Relaxed structures from a DFT study of one H2 molecule in amorphous Al3O3N

They can include metastable forms, forms that only their symmetry keeps from distorting, and reference structures, such as a clean host or a free molecule. Many lattices were held, and may come from another functional. Learned potentials proposed many of the starting structures, and made any amorphous part.

A cell of the film with one added H2 (48 Al, 2 H, 16 N and 48 O atoms), relaxed in r2SCAN+rVV10:
114
Lattice="10.8304 -0.0225 -0.1457 -0.0193 10.6242 0.0151 -0.1452 0.0149 10.4436" pbc="T T T"
Al 6.607 0.96 -0.036
Al 8.269 7.071 0.022
O 9.405 3.278 0.075
Al 2.173 8.992 0.098
Al 9.059 10.25 0.123
Al 0.528 5.833 0.437
O 3.726 8.108 0.398
Al 1.385 1.106 0.488
O 7.484 5.357 0.514
O 9.313 8.507 0.48
O 6.779 2.625 0.633
O 1.063 7.468 0.61
O 5.395 10.513 0.68
Al 5.901 6.09 0.763
N 6.616 7.814 0.803
O 8.128 0.566 1.298
Al 3.83 0.733 1.383
N 4.32 5.57 1.524
Al 10.787 8.467 1.59
O 1.435 9.546 1.656
O 4.588 2.298 1.759
Al 9.792 3.617 1.833
O 0.118 5.027 1.966
O 2.139 1.486 2.068
Al 3.988 3.892 2.248
Al 6.469 2.711 2.47
Al 6.821 8.039 2.625
O 9.995 9.726 2.683
O 3.93 10.118 2.734
Al 8.498 0.007 2.881
O 10.702 2.562 2.943
O 10.706 7.262 2.913
N 8.26 3.544 2.986
O 2.413 4.093 3.036
Al 4.082 6.505 3.111
O 7.95 6.739 3.138
Al 2.446 9.152 3.052
Al 1.117 5.927 3.251
Al 1.616 2.548 3.382
O 5.46 3.915 3.351
N 2.482 7.32 3.385
N 7.059 9.623 3.5
O 5.442 7.519 3.561
O 6.25 1.413 3.752
Al 5.335 10.399 3.777
Al 7.918 5.09 3.991
Al 9.415 7.204 4.053
O 9.322 0.78 4.344
Al 9.339 2.591 4.319
O 1.555 9.937 4.374
Al 10.577 10.015 4.409
N 4.124 5.761 4.835
O 9.388 5.64 4.857
Al 5.159 4.297 5.056
O 1.127 5.699 5.061
N 9.308 8.697 5.091
O 2.109 2.137 5.187
O 6.68 5.322 5.24
Al 2.608 6.692 5.219
Al 7.621 9.407 5.245
Al 5.628 6.82 5.342
O 10.504 3.315 5.443
N 4.369 10.456 5.414
Al 6.534 1.726 5.503
O 7.909 2.832 5.63
Al 3.676 1.501 5.907
O 6.36 8.358 5.927
Al 2.401 9.803 6.018
Al 10.663 5.087 6.092
N 5.054 2.751 6.176
N 7.069 0.181 6.402
N 2.722 8.03 6.5
O 0.57 9.853 6.545
Al 0.925 2.609 6.556
Al 10.08 8.606 6.693
Al 5.523 9.746 6.768
H 3.381 5.309 6.898
H 2.689 5.047 6.975
O 5.237 6.526 7.122
N 10.674 6.957 7.225
O 2.897 0.608 7.283
Al 8.118 3.46 7.27
O 9.312 4.706 7.388
O 1.127 4.101 7.521
O 0.285 1.563 7.798
Al 4.04 7.625 7.822
O 9.401 9.756 7.845
Al 8.14 0.356 7.859
Al 1.473 7.641 7.887
Al 5.134 3 8.134
O 8.657 2.042 8.221
Al 9.364 6.21 8.254
N 6.731 4.032 8.42
Al 6.26 5.849 8.353
Al 0.242 10.502 8.389
N 4.779 9.24 8.456
O 7.726 6.856 8.641
Al 3.841 0.292 8.812
O 3.616 3.478 8.762
O 2.754 6.876 8.772
O 5.328 1.384 8.884
O 1.239 9.089 8.901
Al 1.98 3.832 9.091
Al 10.19 2.189 9.273
O 7.519 10.537 9.455
O 5.036 6.156 9.597
N 10.469 0.471 10.002
O 9.667 6.056 9.962
O 0.99 2.714 10.053
Al 7.563 3.805 10.159
N 2.742 0.23 10.278
O 1.879 5.145 10.284
Al 3.307 6.307 10.377
Al 5.165 8.892 10.379

A cell of the film with one added H2 (48 Al, 2 H, 16 N and 48 O atoms), relaxed in r2SCAN+rVV10:
114
Lattice="10.8304 -0.0225 -0.1457 -0.0193 10.6242 0.0151 -0.1452 0.0149 10.4436" pbc="T T T"
Al 6.593 0.969 -0.023
Al 8.255 7.086 0.025
O 9.41 3.283 0.077
Al 2.155 9.003 0.1
Al 9.064 10.284 0.131
Al 1.406 1.155 0.442
H 3.513 3.266 0.389
Al 0.505 5.857 0.432
O 3.701 8.096 0.359
O 7.484 5.36 0.52
O 9.296 8.534 0.474
O 6.762 2.642 0.637
O 1.031 7.494 0.6
H 2.85 3.43 0.713
O 5.391 10.486 0.661
Al 5.896 6.075 0.783
N 6.601 7.805 0.82
O 8.113 0.583 1.311
Al 3.841 0.685 1.4
N 4.312 5.54 1.525
Al 10.77 8.489 1.587
O 1.439 9.541 1.669
Al 9.799 3.617 1.836
O 4.678 2.177 1.903
O 2.155 1.493 2.037
O 0.136 5.028 1.962
Al 4.013 3.824 2.231
Al 6.49 2.691 2.498
Al 6.795 8.007 2.645
O 9.982 9.743 2.678
O 3.942 10.073 2.74
Al 8.472 0.004 2.894
O 10.716 2.549 2.928
O 10.682 7.277 2.906
N 8.273 3.544 2.993
O 2.456 4.052 3.051
Al 4.067 6.42 3.143
O 7.945 6.723 3.148
Al 2.45 9.123 3.052
Al 1.091 5.961 3.243
Al 1.629 2.53 3.377
O 5.475 3.926 3.359
N 2.488 7.293 3.375
N 7.041 9.596 3.506
O 5.437 7.43 3.585
O 6.326 1.394 3.787
Al 5.34 10.412 3.783
Al 7.907 5.079 4.009
Al 9.405 7.197 4.064
O 9.316 0.779 4.348
Al 9.348 2.587 4.314
O 1.552 9.917 4.366
Al 10.572 10.017 4.403
O 9.369 5.643 4.885
N 4.075 5.724 4.919
O 1.097 5.733 5.04
Al 5.141 4.275 5.073
N 9.306 8.697 5.094
O 2.121 2.108 5.172
Al 2.58 6.704 5.214
O 6.664 5.301 5.259
Al 7.612 9.388 5.251
O 10.516 3.324 5.416
Al 5.613 6.792 5.368
N 4.367 10.45 5.411
Al 6.568 1.72 5.526
O 7.929 2.838 5.642
Al 3.688 1.491 5.908
O 6.347 8.343 5.929
Al 2.396 9.808 6.01
Al 10.681 5.09 6.091
N 5.073 2.725 6.174
N 7.072 0.165 6.414
Al 0.948 2.63 6.517
N 2.71 8.037 6.49
O 0.567 9.87 6.536
Al 10.082 8.617 6.696
Al 5.521 9.738 6.764
O 5.235 6.515 7.138
N 10.668 6.969 7.234
O 2.901 0.606 7.285
Al 8.132 3.471 7.276
O 1.198 4.171 7.397
O 9.353 4.691 7.419
O 0.295 1.592 7.766
Al 4.036 7.62 7.795
Al 8.146 0.358 7.864
Al 1.474 7.635 7.888
O 9.414 9.77 7.852
Al 5.141 3.015 8.111
O 8.662 2.045 8.214
Al 9.359 6.218 8.257
N 6.743 4.034 8.422
Al 6.255 5.847 8.366
N 4.777 9.233 8.447
Al 0.258 10.525 8.367
O 7.718 6.862 8.639
O 3.627 3.59 8.662
O 2.769 6.817 8.712
Al 3.846 0.279 8.81
O 5.297 1.413 8.906
O 1.254 9.099 8.888
Al 1.977 3.921 8.979
Al 10.192 2.212 9.247
O 7.52 10.566 9.462
O 5.041 6.153 9.614
N 10.482 0.503 9.991
O 1.006 2.758 9.961
O 9.643 6.072 9.971
Al 7.566 3.81 10.166
O 1.83 5.193 10.221
N 2.748 0.239 10.275
Al 3.308 6.298 10.356
Al 5.158 8.868 10.368

A cell of the film with one added H2 (48 Al, 2 H, 16 N and 48 O atoms), relaxed in r2SCAN+rVV10:
114
Lattice="10.8304 -0.0225 -0.1457 -0.0193 10.6242 0.0151 -0.1452 0.0149 10.4436" pbc="T T T"
Al 6.675 0.943 -0.018
Al 8.246 7.07 0.026
O 9.383 3.289 0.07
H 5.21 3.715 0.077
Al 2.289 9.276 0.056
Al 9.13 10.223 0.098
Al 2.939 6.535 0.253
Al 1.399 1.264 0.405
O 3.699 8.255 0.421
O 9.408 8.466 0.432
O 7.35 5.383 0.465
Al 0.438 5.613 0.493
O 6.831 2.593 0.672
Al 5.758 6.191 0.66
O 5.401 10.559 0.682
O 1.22 7.161 0.808
N 6.629 7.856 0.837
O 8.181 0.519 1.277
Al 3.848 0.808 1.38
N 4.19 5.709 1.512
O 1.45 9.472 1.606
Al 0.008 8.399 1.734
O 4.566 2.377 1.758
Al 9.727 3.533 1.857
O 2.122 1.537 2.016
O 0.029 4.938 2.053
Al 3.947 3.983 2.218
Al 6.438 2.738 2.486
Al 6.825 8.005 2.657
O 10.019 9.669 2.667
O 3.91 10.178 2.72
O 10.674 2.473 2.927
O 10.704 7.214 2.924
Al 8.499 10.577 2.878
N 8.23 3.516 3.016
O 2.357 4.141 3.01
Al 2.45 9.173 3.054
Al 4.058 6.527 3.178
O 7.967 6.72 3.156
O 5.431 3.995 3.305
Al 1.131 5.904 3.255
Al 1.591 2.564 3.363
N 2.483 7.366 3.455
N 7.058 9.609 3.507
O 5.452 7.484 3.606
O 6.216 1.416 3.737
Al 5.331 10.386 3.77
Al 7.919 5.077 4.009
Al 9.431 7.176 4.081
O 9.315 0.736 4.337
Al 9.334 2.551 4.33
O 1.556 9.934 4.394
Al 10.581 9.985 4.385
O 9.367 5.631 4.914
N 4.069 5.727 4.888
Al 5.134 4.279 5.046
O 2.138 2.142 5.139
O 1.111 5.731 5.061
N 9.331 8.683 5.103
O 6.662 5.283 5.236
Al 2.589 6.713 5.275
Al 7.629 9.383 5.253
O 10.524 3.315 5.391
Al 5.612 6.787 5.37
N 4.359 10.395 5.402
Al 6.555 1.695 5.488
O 7.934 2.793 5.638
Al 3.684 1.468 5.875
O 6.391 8.311 5.942
Al 2.446 9.739 6.048
N 5.08 2.708 6.117
Al 10.696 5.08 6.101
N 7.049 0.146 6.399
Al 0.964 2.638 6.502
N 2.78 7.981 6.611
O 0.629 9.792 6.606
Al 10.097 8.589 6.712
Al 5.503 9.671 6.764
O 5.241 6.461 7.093
O 2.921 0.596 7.269
Al 8.127 3.458 7.264
N 10.7 6.959 7.269
O 1.171 4.186 7.388
O 9.359 4.667 7.432
O 0.28 1.581 7.72
Al 8.124 0.333 7.849
O 9.42 9.773 7.835
Al 1.5 7.649 7.945
Al 5.153 3.009 8.044
Al 4.12 7.464 8.055
O 8.63 2.023 8.212
Al 6.333 5.884 8.313
Al 9.407 6.192 8.279
N 6.74 4.049 8.395
Al 0.264 10.523 8.353
O 3.552 3.451 8.46
N 4.784 9.249 8.483
O 7.79 6.883 8.619
Al 3.911 0.342 8.778
O 5.379 1.436 8.884
O 2.688 6.818 8.905
Al 1.988 3.913 8.954
O 1.228 9.092 8.991
Al 10.163 2.206 9.207
O 5.118 6.483 9.457
O 7.548 10.498 9.458
O 0.963 2.777 9.903
N 10.506 0.515 9.97
O 9.639 6.021 10.005
H 4.635 4.161 10.088
N 2.782 0.4 10.238
Al 7.53 3.823 10.158
O 1.817 5.025 10.312
Al 5.2 8.923 10.373

A cell of the film with one added H2 (48 Al, 2 H, 16 N and 48 O atoms), relaxed in r2SCAN+rVV10:
114
Lattice="10.8304 -0.0225 -0.1457 -0.0193 10.6242 0.0151 -0.1452 0.0149 10.4436" pbc="T T T"
Al 6.166 1.235 -0.063
O 9.597 3.408 0.11
Al 8.209 7.195 0.074
Al 2.091 8.955 0.126
O 3.636 8.018 0.405
Al 8.926 10.558 0.35
Al 1.41 1.124 0.486
O 7.513 5.398 0.502
Al 0.49 5.92 0.49
O 6.988 2.699 0.583
O 9.151 8.738 0.575
O 5.34 10.407 0.572
O 0.923 7.572 0.692
Al 5.907 6.028 0.802
N 6.539 7.788 0.874
O 4.778 2.091 1.187
Al 3.824 0.608 1.299
N 4.298 5.391 1.507
Al 10.666 8.637 1.616
O 8.193 0.884 1.723
O 1.408 9.611 1.696
Al 10.099 3.583 1.897
O 2.293 1.5 1.994
Al 4.537 3.591 2.064
O 0.308 5.095 2.067
Al 7.167 2.492 2.404
Al 6.706 7.984 2.694
O 3.96 10.106 2.731
O 10.028 9.839 2.806
O 10.407 7.382 2.891
N 8.616 3.519 3.025
O 6.027 3.871 3.055
Al 3.967 6.393 3.06
Al 2.446 9.193 3.059
O 0.212 2.563 3.158
O 7.799 6.657 3.186
Al 8.49 10.605 3.165
Al 0.877 6.297 3.299
N 2.416 7.346 3.353
Al 1.984 2.366 3.501
O 3.67 3.103 3.549
O 5.305 7.418 3.578
N 7.027 9.552 3.583
O 6.371 1.396 3.77
Al 5.349 10.43 3.798
H 1.42 4.184 3.991
H 2.172 4.282 3.96
Al 7.772 4.942 3.955
Al 9.208 7.173 4.144
Al 9.539 2.595 4.375
O 1.58 9.948 4.407
O 9.413 0.811 4.524
Al 10.608 10.023 4.554
Al 4.949 4.047 4.734
N 3.945 5.61 4.787
O 9.216 5.619 4.945
O 0.933 5.974 5.079
O 6.493 5.158 5.17
Al 2.551 6.717 5.197
N 9.233 8.69 5.164
O 2.086 2.03 5.329
Al 5.513 6.648 5.339
Al 7.531 9.314 5.355
N 4.359 10.421 5.406
Al 6.589 1.718 5.542
O 10.572 3.416 5.511
O 7.964 2.832 5.641
Al 3.704 1.449 5.936
O 6.248 8.255 5.948
Al 2.381 9.797 6.047
N 5.062 2.704 6.143
Al 10.585 5.177 6.141
N 7.032 0.138 6.497
N 2.688 8.015 6.496
O 0.502 9.847 6.546
Al 0.96 2.659 6.627
Al 9.997 8.637 6.78
Al 5.465 9.695 6.773
O 5.144 6.406 7.115
O 2.882 0.523 7.285
Al 8.129 3.493 7.266
N 10.607 6.983 7.276
O 1.221 4.185 7.506
O 9.335 4.722 7.505
O 0.315 1.576 7.845
Al 4.006 7.563 7.793
Al 1.433 7.62 7.886
O 9.336 9.807 7.943
Al 8.071 0.422 8.004
Al 5.104 3.106 8.043
O 8.701 2.109 8.245
Al 9.32 6.257 8.33
N 6.752 4.058 8.416
Al 6.238 5.856 8.357
N 4.743 9.173 8.45
Al 0.179 10.522 8.479
O 2.723 6.799 8.723
O 7.679 6.916 8.665
Al 3.781 0.199 8.796
O 5.123 1.462 8.815
O 3.697 3.779 8.764
O 1.154 9.056 8.911
Al 2.023 3.935 9.078
Al 10.255 2.263 9.278
O 5.05 6.224 9.626
O 7.448 0.261 9.653
O 1.11 2.723 10.019
N 10.419 0.568 10.098
Al 7.725 3.886 10.125
O 9.616 6.197 10.052
N 2.673 0.137 10.238
O 1.796 5.215 10.298
Al 3.32 6.224 10.333
Al 5.105 8.785 10.359

A cell of the film with one added H2 (48 Al, 2 H, 16 N and 48 O atoms), relaxed in r2SCAN+rVV10:
114
Lattice="10.8304 -0.0225 -0.1457 -0.0193 10.6242 0.0151 -0.1452 0.0149 10.4436" pbc="T T T"
Al 8.211 7.168 0
O 9.552 3.377 0.068
Al 2.09 8.922 0.075
Al 8.891 10.516 0.307
O 7.503 5.383 0.439
Al 0.492 5.892 0.43
O 3.646 8.017 0.375
Al 1.362 1.044 0.496
O 6.926 2.684 0.543
O 9.149 8.695 0.529
O 5.322 10.413 0.542
O 0.928 7.54 0.637
Al 5.9 6.033 0.724
N 6.547 7.786 0.791
O 4.683 2.111 1.16
Al 3.79 0.598 1.271
N 4.299 5.423 1.436
Al 10.667 8.598 1.568
O 1.392 9.584 1.639
O 8.175 0.869 1.659
Al 10.05 3.586 1.851
O 2.231 1.425 2.009
Al 4.411 3.624 2.006
O 0.298 5.065 2.001
Al 7.073 2.495 2.372
Al 6.724 7.998 2.61
O 3.939 10.076 2.685
O 10.015 9.806 2.752
O 10.453 7.352 2.863
N 8.551 3.509 2.974
O 5.898 3.809 3.022
Al 3.982 6.434 2.987
Al 2.425 9.162 3.015
O 7.813 6.666 3.118
Al 8.49 10.603 3.1
O 0.172 2.629 3.154
Al 0.897 6.218 3.255
N 2.4 7.32 3.318
Al 1.909 2.373 3.464
O 3.413 3.322 3.45
O 5.312 7.486 3.486
N 7.036 9.554 3.524
O 6.314 1.371 3.716
Al 5.33 10.383 3.747
Al 7.817 4.97 3.916
Al 9.217 7.191 4.072
Al 9.493 2.585 4.333
O 1.564 9.93 4.357
O 9.407 0.799 4.459
Al 10.598 10.005 4.503
Al 4.937 4.075 4.653
N 4.041 5.666 4.684
O 9.271 5.623 4.848
O 1.03 5.724 4.979
O 6.537 5.173 5.108
N 9.224 8.683 5.113
Al 2.577 6.622 5.162
O 2.044 2.023 5.291
Al 5.548 6.671 5.259
Al 7.53 9.329 5.298
N 4.342 10.413 5.361
Al 6.535 1.708 5.482
O 10.507 3.349 5.518
O 7.921 2.804 5.585
Al 3.662 1.435 5.891
O 6.253 8.267 5.891
Al 2.366 9.762 5.992
N 5.009 2.713 6.067
Al 10.575 5.121 6.067
N 7.015 0.142 6.446
N 2.676 7.979 6.434
O 0.49 9.819 6.496
Al 0.906 2.593 6.613
H 3.24 5.266 6.626
Al 9.991 8.612 6.722
Al 5.454 9.692 6.726
H 2.551 5.153 6.899
O 5.16 6.417 7.048
O 2.853 0.502 7.235
Al 8.105 3.464 7.209
N 10.619 6.946 7.184
O 9.275 4.728 7.403
O 1.105 4.079 7.573
Al 4.002 7.551 7.746
O 0.295 1.515 7.844
Al 1.429 7.61 7.825
O 9.309 9.768 7.892
Al 8.057 0.404 7.951
Al 5.071 3.086 7.987
O 8.688 2.091 8.201
Al 6.24 5.841 8.287
Al 9.323 6.235 8.255
N 6.722 4.03 8.36
N 4.728 9.17 8.401
Al 0.143 10.476 8.467
O 7.684 6.897 8.599
Al 3.746 0.186 8.748
O 3.651 3.714 8.724
O 2.71 6.836 8.71
O 5.102 1.439 8.756
O 1.128 9.027 8.868
Al 1.988 3.846 9.104
Al 10.233 2.222 9.261
O 5.04 6.21 9.546
O 7.423 0.233 9.596
O 9.624 6.167 9.975
N 10.38 0.519 10.069
O 1.07 2.667 10.061
Al 7.684 3.855 10.075
N 2.649 0.115 10.2
Al 6.002 1.23 10.317
O 1.806 5.184 10.256
Al 3.314 6.222 10.288
Al 5.099 8.793 10.31

A cell of the film with one added H2 (48 Al, 2 H, 16 N and 48 O atoms), relaxed in r2SCAN+rVV10:
114
Lattice="10.8523 -0.1464 0.0521 -0.1467 10.4098 0.0056 0.0527 0.005 10.5906" pbc="T T T"
Al 4.68 2.743 0.045
Al 7.65 1.554 0.058
N 0.298 4.305 0.183
O 4.054 1.099 0.278
Al 2.409 0.365 0.406
H 6.794 4.963 0.416
O 9.162 2.341 0.459
O 5.591 9.619 0.639
N 0.834 1.199 0.792
Al 2.008 4.559 0.81
H 7.313 4.597 0.811
N 4.806 6.619 0.884
Al 3.146 7.523 0.856
Al 10.177 -0.136 1.04
Al 0.606 7.216 1.103
N 9.832 6.166 1.308
O 7.682 8.093 1.374
O 5.05 3.436 1.642
N 2.938 9.357 1.62
O 7.108 1.73 1.767
N 2.042 6.251 1.809
N -0.073 8.848 1.808
Al 6.147 7.39 1.9
Al 10.211 4.46 2.124
Al 4.895 5.175 2.076
Al 9.2 7.643 2.164
Al 4.687 9.88 2.218
Al 8.809 2.184 2.258
O 2.15 3.584 2.28
O 9.21 0.36 2.442
Al 1.142 2.17 2.415
O 8.456 3.974 2.418
O 6.465 5.858 2.683
Al 5.851 2.324 2.838
O 10.427 2.678 2.751
Al 1.472 9.471 2.864
O 5.521 8.526 3.124
O 1.53 0.815 3.405
O 5.2 0.757 3.415
O 3.878 5.168 3.516
Al 2.032 5.34 3.523
Al 7.463 4.776 3.618
O 0.241 4.973 3.635
O 8.627 8.066 3.822
Al 8.675 9.838 3.882
N 6.18 3.52 4.239
O 7.678 0.535 4.614
O 8.798 5.364 4.64
N 1.57 9.09 4.649
Al 4.485 4.102 4.79
Al 5.642 7.976 4.812
Al 0.89 0.473 5.046
O 8.683 2.874 4.992
Al 10.077 4.047 4.992
O 3.368 2.863 5.113
O 6.716 6.665 5.146
O 9.902 10.204 5.064
Al 5.914 0.428 5.233
Al 8.582 6.971 5.311
O 4.011 7.82 5.335
N 1.93 5.996 5.391
O 0.136 2.184 5.467
Al 9.187 1.276 5.559
Al 1.047 7.648 5.668
Al 7.122 3.117 5.818
Al 3.043 9.256 5.788
O 4.157 0.331 5.918
O 6.189 9.217 5.922
O 10.176 7.515 6.085
O 4.737 5.151 6.173
Al 3.519 6.448 6.396
O 6.342 1.675 6.471
Al 3.139 1.874 6.493
O 1.769 0.657 6.674
Al 6.334 5.865 6.752
N 10.434 4.308 6.853
Al 1.367 4.976 6.851
O 8.155 6.705 7.109
Al 0.057 2.633 7.239
N 7.282 4.31 7.153
N 2.107 8.353 7.203
O 9.141 1.437 7.29
O 1.905 3.29 7.379
O 5.413 7.19 7.579
Al 8.987 5.15 7.673
Al 6.475 8.744 7.709
O 8.23 9.212 7.745
Al 9.524 7.907 7.764
O 4.151 2.425 7.944
N 2.714 5.717 8.026
Al 1.419 9.887 8.015
Al 5.688 1.527 8.09
Al 3.303 4.004 8.445
O 10.598 9.329 8.362
Al 9.423 0.146 8.491
O 5.48 10.19 8.482
Al 2.437 7.38 8.73
O 0.077 1.769 8.801
O 10.058 6.497 8.771
Al 6.925 4.049 8.953
O 5.489 5.046 9.182
O 2.548 10.2 9.343
O 8.59 4.558 9.364
O 6.722 7.939 9.441
Al 5.329 6.792 9.521
N 6.37 2.377 9.616
O 3.943 8.04 9.604
Al 4.369 9.827 9.833
O 3.265 3.775 10.232
Al 9.916 5.409 10.188
N 8.711 -0.044 10.27
O 1.624 7.538 10.263
Al 10.864 2.396 10.408
Al 7.284 9.098 10.593

A cell of the film with one added H2 (48 Al, 2 H, 16 N and 48 O atoms), relaxed in r2SCAN+rVV10:
114
Lattice="10.8523 -0.1464 0.0521 -0.1467 10.4098 0.0056 0.0527 0.005 10.5906" pbc="T T T"
Al 7.643 1.547 0.04
Al 4.678 2.753 0.029
N 0.279 4.308 0.187
O 4.055 1.105 0.269
Al 2.415 0.367 0.396
O 9.158 2.33 0.433
O 5.597 9.623 0.635
N 0.842 1.199 0.783
Al 1.996 4.566 0.804
N 4.803 6.644 0.898
Al 3.143 7.524 0.867
Al 10.179 -0.134 1.025
Al 0.607 7.218 1.109
N 9.84 6.164 1.354
O 7.698 8.101 1.371
O 5.084 3.447 1.614
N 2.945 9.363 1.617
O 7.106 1.709 1.751
N 2.038 6.243 1.817
N -0.066 8.865 1.789
Al 6.166 7.391 1.894
Al 10.209 4.429 2.13
Al 4.918 5.178 2.051
Al 8.806 2.169 2.227
Al 9.21 7.655 2.184
Al 4.697 9.88 2.214
O 2.162 3.585 2.273
O 9.199 0.348 2.426
Al 1.152 2.17 2.401
O 8.461 3.946 2.402
O 6.52 5.828 2.598
O 10.426 2.642 2.719
Al 5.864 2.328 2.824
Al 1.484 9.492 2.858
O 5.533 8.523 3.121
O 1.545 0.831 3.406
O 5.206 0.76 3.411
O 3.907 5.165 3.501
Al 2.059 5.293 3.515
Al 7.487 4.768 3.592
O 0.268 4.873 3.653
H 0.028 7.473 3.719
H -0.002 6.713 3.756
O 8.592 8.088 3.831
Al 8.664 9.853 3.877
N 6.191 3.525 4.229
O 7.674 0.546 4.618
O 8.824 5.371 4.621
N 1.58 9.112 4.651
Al 4.499 4.101 4.781
Al 5.646 7.974 4.807
Al 0.893 0.488 5.041
O 8.672 2.883 5.016
Al 10.081 4.018 5.026
O 9.904 10.224 5.049
O 3.37 2.873 5.108
O 6.714 6.649 5.118
Al 5.911 0.431 5.231
Al 8.587 6.973 5.311
O 4.016 7.814 5.338
N 1.928 5.988 5.384
O 0.126 2.215 5.463
Al 9.176 1.282 5.561
Al 1.044 7.654 5.655
Al 7.112 3.129 5.825
Al 3.048 9.252 5.788
O 4.154 0.334 5.921
O 6.187 9.216 5.922
O 10.175 7.526 6.115
O 4.742 5.148 6.169
Al 3.516 6.436 6.391
O 6.333 1.682 6.469
Al 3.137 1.876 6.484
O 1.754 0.674 6.676
Al 6.341 5.87 6.734
N 10.413 4.316 6.892
Al 1.352 4.987 6.856
O 8.142 6.705 7.099
Al 0.052 2.633 7.247
N 7.27 4.313 7.175
N 2.107 8.354 7.2
O 9.147 1.434 7.292
O 1.889 3.294 7.372
O 5.422 7.171 7.588
Al 8.963 5.163 7.722
Al 6.474 8.738 7.713
O 8.228 9.212 7.742
Al 9.517 7.909 7.779
O 4.137 2.427 7.943
N 2.712 5.715 8.025
Al 1.417 9.889 8.01
Al 5.675 1.523 8.085
Al 3.262 3.989 8.447
O 10.6 9.326 8.372
Al 9.424 0.143 8.491
O 5.475 10.185 8.474
Al 2.447 7.384 8.731
O 0.084 1.766 8.802
O 10.013 6.494 8.804
Al 6.892 4.048 8.967
O 5.491 5.035 9.287
O 2.552 10.196 9.336
O 8.501 4.613 9.45
O 6.725 7.941 9.443
Al 5.338 6.789 9.546
N 6.363 2.367 9.605
O 3.949 8.039 9.599
Al 4.373 9.824 9.832
O 3.24 3.763 10.229
Al 9.872 5.418 10.236
N 8.711 -0.046 10.259
O 1.631 7.528 10.266
Al 10.865 2.395 10.406
Al 7.29 9.1 10.592

A cell of the film with one added H2 (48 Al, 2 H, 16 N and 48 O atoms), relaxed in r2SCAN+rVV10:
114
Lattice="10.8523 -0.1464 0.0521 -0.1467 10.4098 0.0056 0.0527 0.005 10.5906" pbc="T T T"
Al 7.67 1.554 0.044
O 4.081 1.117 0.178
N 0.281 4.328 0.163
Al 2.436 0.398 0.4
O 9.188 2.323 0.454
O 5.596 9.622 0.636
N 0.861 1.23 0.803
Al 1.982 4.603 0.8
N 4.79 6.644 0.891
Al 3.142 7.549 0.86
Al 10.19 -0.112 1.043
Al 0.604 7.237 1.098
N 9.836 6.185 1.325
O 7.687 8.108 1.376
O 5.102 3.442 1.597
N 2.95 9.395 1.63
O 7.127 1.712 1.75
N 2.036 6.286 1.812
N -0.069 8.867 1.799
Al 6.159 7.38 1.882
Al 4.904 5.173 2.04
Al 10.201 4.475 2.139
Al 8.818 2.188 2.247
Al 9.205 7.664 2.164
Al 4.719 9.854 2.227
H 3.423 2.071 2.319
O 2.06 3.675 2.306
Al 1.129 2.188 2.435
O 8.452 3.967 2.386
O 9.231 0.369 2.459
O 6.503 5.821 2.586
Al 5.88 2.311 2.821
O 10.42 2.698 2.77
H 3.411 1.587 2.886
Al 1.463 9.48 2.865
O 5.526 8.492 3.12
O 5.297 0.709 3.432
O 1.435 0.807 3.428
O 3.887 5.152 3.485
Al 2.021 5.335 3.505
Al 7.461 4.762 3.577
O 0.212 5.011 3.657
O 8.635 8.073 3.821
Al 8.692 9.843 3.896
N 6.184 3.514 4.223
O 7.701 0.535 4.639
O 8.769 5.359 4.629
N 1.576 9.079 4.647
Al 4.486 4.096 4.77
Al 5.636 7.968 4.808
O 8.686 2.877 5.014
Al 10.051 4.075 5.004
Al 0.87 0.448 5.077
O 3.375 2.848 5.103
O 6.705 6.65 5.107
O 9.89 10.178 5.116
Al 5.942 0.413 5.239
Al 8.58 6.969 5.295
O 4.013 7.812 5.349
N 1.938 5.977 5.387
O 0.129 2.157 5.502
Al 9.186 1.275 5.582
Al 1.053 7.631 5.659
Al 7.119 3.126 5.817
Al 3.041 9.25 5.795
O 4.173 0.32 5.906
O 6.202 9.196 5.924
O 10.181 7.491 6.079
O 4.742 5.142 6.155
Al 3.52 6.429 6.398
O 6.336 1.683 6.466
Al 3.151 1.854 6.483
O 1.798 0.626 6.674
Al 6.34 5.865 6.718
Al 1.355 4.973 6.848
N 10.413 4.316 6.872
O 8.14 6.715 7.085
N 7.272 4.317 7.165
N 2.108 8.332 7.202
O 9.124 1.446 7.316
Al 0.033 2.637 7.253
O 1.883 3.277 7.372
O 5.422 7.15 7.596
Al 8.966 5.171 7.708
Al 6.48 8.722 7.716
Al 9.521 7.91 7.75
O 8.228 9.21 7.751
O 4.144 2.422 7.947
N 2.713 5.697 8.029
Al 1.423 9.866 8.019
Al 5.691 1.518 8.085
O 10.598 9.325 8.347
Al 9.424 0.141 8.496
Al 3.236 3.966 8.457
O 5.484 10.178 8.466
Al 2.451 7.37 8.731
O 0.087 1.763 8.805
O 10.018 6.497 8.776
Al 6.91 4.047 8.957
O 5.506 5.016 9.32
O 8.517 4.612 9.434
O 6.725 7.934 9.448
O 2.535 10.181 9.35
Al 5.338 6.778 9.549
N 6.397 2.364 9.593
O 3.951 8.041 9.597
Al 4.374 9.835 9.822
O 3.234 3.764 10.246
Al 9.881 5.429 10.216
N 8.725 -0.049 10.272
O 1.624 7.544 10.254
Al 0.031 2.555 10.353
Al 4.764 2.777 10.583
Al 7.29 9.103 10.59
